Cubic Sc3AlO from first principles

Sc3AlO was derived from Sc3GaO (Pm-3m; itself a constructed crystal) by replacing Ga by Al.

Structure relaxed by r2SCAN in our DFT code. Relaxed separately: PBEsol (our DFT code).

Computing times, on virtual CPUs of a shared AMD EPYC server
Method | k-points | One run
r2SCAN (our DFT code) | 9×9×9 | 16 s on 1 CPU
PBEsol (our DFT code) | 9×9×9 | 8.9 s on 1 CPU
r2SCAN-L (VASP) | 9×9×9 | not given
r2SCAN+rVV10 (our DFT code) | 9×9×9 | 9.1 s on 1 CPU
HSE06 (our DFT code) | 7×7×7 | 32 s on 2 CPUs
HISS+SOC (our DFT code) | 7×7×7 | 95 s on 8 CPUs
RPA@r2SCAN (VASP) | n/a | not given
One run is the wall time to compute the 5-atom cell from scratch, at fixed geometry with those k-points, plus any analysis of its bands, orbitals and charges, which differs between methods. The RPA's time for a cell covers about twenty starts of its program, on the primitive cell and several k-meshes, which count as one run.

The plasma energy is the unscreened one, from the bands' slopes on the Fermi surface, which was sampled on a fine grid of its own, and not on the k-mesh. It is not the plasmon's energy, which is shifted by transitions between bands. Among metals that have been measured, Drude fits to optical data mostly come within 10% of such values for simple and noble metals. They are up to about 40% lower for transition metals and their compounds, and lower still for strongly correlated ones. The resistivity is only the part that phonons cause in a perfect, ordered crystal, by the Boltzmann equation with harmonic phonons and no thermal expansion. In tests, half of 74 compounds measured 1.1 to 2 times r2SCAN's value, or 1.2 to 2.1 times PBEsol's, in part from their defects. A quarter measured more, carbides often several times as much, and a few about a third less than was computed. Oxides are less sure: in IrO₂, both functionals give only about a quarter of a clean crystal's value.

The crystal is cubic (Pm-3m). Its primitive cell in extended XYZ format, in Å:
5
Lattice="4.3711 0 0 0 4.3711 0 0 0 4.3711" pbc="T T T"
O 2.186 2.186 2.186
Sc 0 2.186 2.186
Sc 2.186 0 2.186
Sc 2.186 2.186 0
Al 0 0 0

Property | r2SCAN | PBEsol
Formation energy (eV/atom) | −1.590 | −1.542
Volume per atom (Å³) | 16.70 | 16.32
Resistivity from phonons at 300 K (mean over directions), in μΩ cm | 31.7 | 26.8
Drude plasma energy (mean over directions), in eV | 3.72 | 3.71

It has no band gap in r2SCAN, and the states at the Fermi level are mainly Sc d. It has none in HSE06 or HISS+SOC either.

At 0 K, r2SCAN finds no imaginary vibration in a supercell of 135 atoms, though the machine-learned potential MACE-MPA-0 finds it unstable, with imaginary vibration in a supercell of 40 atoms (down to 53i cm⁻¹). The RPA's numerical error is about 5 meV per atom in a crystal with a clear gap and 15 in one without, or at times three times that, so it doesn't resolve smaller differences. In RPA@r2SCAN (VASP), at the r2SCAN geometry, this crystal's formation energy from the elements is −1.502 eV/atom.